Relaxed surfaces of PGe3Zr8Si12 (Pmm2)

Miller indices refer to the conventional cell with roughly a = 7.3 Å, b = 3.7 Å, c = 15.0 Å. A slab's termination, or an adsorbate's site, needn't be the most stable one. Unless it was free, the lattice is the bulk crystal's, which may come from another functional.

A (001) slab (3 Ge, 1 P, 12 Si and 8 Zr atoms), relaxed in r2SCAN with the first 12 atoms held:
24
Lattice="3.7071 0 0 0 7.3335 0 0 0 28.2917" pbc="T T F"
P 0 0 6.203
Ge 0 3.667 6.51
Zr 1.854 1.721 7.052
Zr 1.854 5.613 7.052
Si 1.854 0 9.228
Si 0 1.84 9.198
Si 1.854 3.667 9.184
Si 0 5.493 9.198
Zr 0 0 11.368
Zr 0 3.667 11.351
Si 1.854 1.836 12.161
Si 1.854 5.497 12.161
Si 1.854 0 13.702
Si 1.854 3.667 13.701
Zr 0 1.833 14.49
Zr 0 5.501 14.49
Si 0 0 16.643
Si 1.854 1.833 16.634
Si 0 3.667 16.643
Si 1.854 5.5 16.634
Zr 1.854 0 18.767
Zr 1.854 3.667 18.769
Ge 0 1.834 19.427
Ge 0 5.499 19.427

A (001) slab (3 Ge, 1 P, 12 Si and 8 Zr atoms), relaxed in r2SCAN with the first 12 atoms held:
24
Lattice="3.7071 0 0 0 7.3335 0 0 0 28.2917" pbc="T T F"
Ge 0 1.833 6.357
Ge 0 5.5 6.357
Zr 1.854 0 7.012
Zr 1.854 3.667 7.011
Si 0 0 9.137
Si 1.854 1.833 9.145
Si 0 3.667 9.136
Si 1.854 5.501 9.145
Zr 0 1.833 11.287
Zr 0 5.501 11.287
Si 1.854 0 12.088
Si 1.854 3.667 12.082
Si 1.854 1.838 13.634
Si 1.854 5.496 13.634
Zr 0 0 14.394
Zr 0 3.667 14.41
Si 1.854 0 16.537
Si 0 1.841 16.568
Si 1.854 3.667 16.582
Si 0 5.492 16.568
Zr 1.854 1.72 18.709
Zr 1.854 5.613 18.709
Ge 0 3.667 19.245
P 0 0 19.561

A (001) slab with H added as an adsorbate (6 Ge, 1 H, 2 P, 24 Si and 16 Zr atoms), relaxed in r2SCAN with the first 24 atoms held:
49
Lattice="-7.4142 0 0 -3.7071 -7.3335 0 0 0 28.2917" pbc="T T F"
Ge -7.414 -5.5 6.357
Ge -3.707 -5.5 6.357
Ge -7.414 -1.833 6.357
Ge -3.707 -1.833 6.357
Zr -5.561 -3.667 7.011
Zr -1.854 -3.667 7.011
Zr -5.561 0 7.012
Zr -1.854 0 7.012
Si -9.268 -5.501 9.145
Si -5.561 -5.501 9.145
Si -7.414 -3.667 9.136
Si -3.707 -3.667 9.136
Si -5.561 -1.833 9.145
Si -1.854 -1.833 9.145
Si -3.707 0 9.137
Si 0 0 9.137
Zr -7.414 -5.501 11.287
Zr -3.707 -5.501 11.287
Zr -7.414 -1.833 11.287
Zr -3.707 -1.833 11.287
Si -5.561 -3.667 12.082
Si -1.854 -3.667 12.082
Si -5.561 0 12.088
Si -1.854 0 12.088
Si -9.267 -5.495 13.63
Si -5.562 -5.495 13.631
Si -5.56 -1.838 13.63
Si -1.854 -1.838 13.63
Zr -7.414 -3.664 14.417
Zr -3.707 -3.67 14.418
Zr -3.707 0 14.392
Zr 0 0 14.393
Si -5.562 0 16.537
Si -1.852 -0.001 16.537
Si -7.414 -5.502 16.563
Si -3.707 -5.502 16.574
Si -5.561 -3.668 16.583
Si -1.854 -3.668 16.583
Si -7.414 -1.832 16.573
Si -3.707 -1.834 16.562
Zr -9.229 -5.595 18.698
Zr -5.599 -5.595 18.697
Zr -5.522 -1.74 18.697
Zr -1.892 -1.74 18.697
Ge -3.707 -3.703 19.198
Ge -7.414 -3.632 19.199
P -3.707 -0.001 19.599
P -7.414 -0.002 19.658
H -7.413 -0.007 21.077

A (001) slab with H added as an adsorbate (6 Ge, 1 H, 2 P, 24 Si and 16 Zr atoms), relaxed in r2SCAN with the first 24 atoms held:
49
Lattice="-7.4142 0 0 -3.7071 -7.3335 0 0 0 28.2917" pbc="T T F"
Ge -7.414 -5.5 6.357
Ge -3.707 -5.5 6.357
Ge -7.414 -1.833 6.357
Ge -3.707 -1.833 6.357
Zr -5.561 -3.667 7.011
Zr -1.854 -3.667 7.011
Zr -5.561 0 7.012
Zr -1.854 0 7.012
Si -9.268 -5.501 9.145
Si -5.561 -5.501 9.145
Si -7.414 -3.667 9.136
Si -3.707 -3.667 9.136
Si -5.561 -1.833 9.145
Si -1.854 -1.833 9.145
Si -3.707 0 9.137
Si 0 0 9.137
Zr -7.414 -5.501 11.287
Zr -3.707 -5.501 11.287
Zr -7.414 -1.833 11.287
Zr -3.707 -1.833 11.287
Si -5.561 -3.667 12.082
Si -1.854 -3.667 12.082
Si -5.561 0 12.088
Si -1.854 0 12.088
Si -9.265 -5.497 13.634
Si -5.564 -5.497 13.634
Si -5.564 -1.837 13.634
Si -1.85 -1.837 13.634
Zr -3.707 -7.327 14.399
Zr -7.414 -3.667 14.416
Zr -3.707 -3.667 14.405
Zr -3.707 -0.006 14.399
Si -5.561 0 16.537
Si -1.854 0 16.537
Si -7.414 -5.492 16.569
Si -3.707 -5.495 16.573
Si -9.264 -3.667 16.582
Si -5.564 -3.667 16.582
Si -7.414 -1.841 16.569
Si -3.707 -1.838 16.573
Zr -9.279 -5.598 18.716
Zr -5.55 -5.598 18.716
Zr -5.55 -1.736 18.716
Zr -1.865 -1.736 18.716
Ge -7.414 -3.667 19.281
P -7.414 -7.324 19.454
P -7.414 -0.01 19.454
Ge -3.707 -3.667 19.825
H -3.707 -3.667 21.377

A (001) slab with S added as an adsorbate (6 Ge, 2 P, 1 S, 24 Si and 16 Zr atoms), relaxed in r2SCAN with the first 24 atoms held:
49
Lattice="-7.4142 0 0 -3.7071 -7.3335 0 0 0 28.2917" pbc="T T F"
Ge -7.414 -5.5 6.357
Ge -3.707 -5.5 6.357
Ge -7.414 -1.833 6.357
Ge -3.707 -1.833 6.357
Zr -5.561 -3.667 7.011
Zr -1.854 -3.667 7.011
Zr -5.561 0 7.012
Zr -1.854 0 7.012
Si -9.268 -5.501 9.145
Si -5.561 -5.501 9.145
Si -7.414 -3.667 9.136
Si -3.707 -3.667 9.136
Si -5.561 -1.833 9.145
Si -1.854 -1.833 9.145
Si -3.707 0 9.137
Si 0 0 9.137
Zr -7.414 -5.501 11.287
Zr -3.707 -5.501 11.287
Zr -7.414 -1.833 11.287
Zr -3.707 -1.833 11.287
Si -5.561 -3.667 12.082
Si -1.854 -3.667 12.082
Si -5.561 0 12.088
Si -1.854 0 12.088
Si -9.268 -5.494 13.632
Si -5.561 -5.493 13.634
Si -5.561 -1.841 13.634
Si -1.854 -1.839 13.632
Zr -7.418 -3.667 14.435
Zr -3.705 -3.667 14.435
Zr -3.707 0 14.387
Zr 0 0 14.387
Si -5.561 -7.324 16.509
Si -5.561 -0.01 16.509
Si -7.418 -5.514 16.566
Si -3.705 -5.514 16.567
Si -5.56 -3.667 16.594
Si -1.854 -3.667 16.626
Si -7.418 -1.819 16.566
Si -3.705 -1.819 16.567
Zr -5.561 -5.662 18.711
Zr -9.269 -5.616 18.719
Zr -5.561 -1.671 18.711
Zr -1.855 -1.718 18.719
Ge -7.349 -3.667 19.334
Ge -3.779 -3.667 19.342
P -7.413 -7.333 19.561
P -7.413 -0.001 19.561
S -1.858 -3.667 20.698

A (001) slab with S added as an adsorbate (6 Ge, 2 P, 1 S, 24 Si and 16 Zr atoms), relaxed in r2SCAN with the first 24 atoms held:
49
Lattice="-7.4142 0 0 -3.7071 -7.3335 0 0 0 28.2917" pbc="T T F"
P -3.707 0 6.203
P 0 0 6.203
Ge -7.414 -3.667 6.51
Ge -3.707 -3.667 6.51
Zr -9.268 -5.613 7.052
Zr -5.561 -5.613 7.052
Zr -5.561 -1.721 7.052
Zr -1.854 -1.721 7.052
Si -7.414 -5.493 9.198
Si -3.707 -5.493 9.198
Si -5.561 -3.667 9.184
Si -1.854 -3.667 9.184
Si -7.414 -1.84 9.198
Si -3.707 -1.84 9.198
Si -5.561 0 9.228
Si -1.854 0 9.228
Zr -7.414 -3.667 11.351
Zr -3.707 -3.667 11.351
Zr -3.707 0 11.368
Zr 0 0 11.368
Si -9.268 -5.497 12.161
Si -5.561 -5.497 12.161
Si -5.561 -1.836 12.161
Si -1.854 -1.836 12.161
Si -5.561 -3.667 13.7
Si -1.854 -3.667 13.7
Si -5.557 0 13.699
Si -1.857 0 13.699
Zr -7.414 -5.498 14.491
Zr -3.707 -5.505 14.492
Zr -7.414 -1.829 14.492
Zr -3.707 -1.835 14.491
Si -9.256 -5.507 16.636
Si -5.572 -5.507 16.636
Si -7.414 -3.662 16.642
Si -3.707 -3.672 16.642
Si -5.549 -1.826 16.636
Si -1.865 -1.826 16.636
Si -3.707 0 16.635
Si 0 0 16.666
Zr -5.56 -3.667 18.755
Zr -1.854 -3.667 18.755
Zr -5.581 0 18.774
Zr -1.834 0 18.774
Ge -7.414 -5.503 19.399
Ge -3.707 -1.83 19.4
Ge -3.707 -5.44 19.557
Ge -7.414 -1.895 19.553
S -7.413 -0.003 20.928
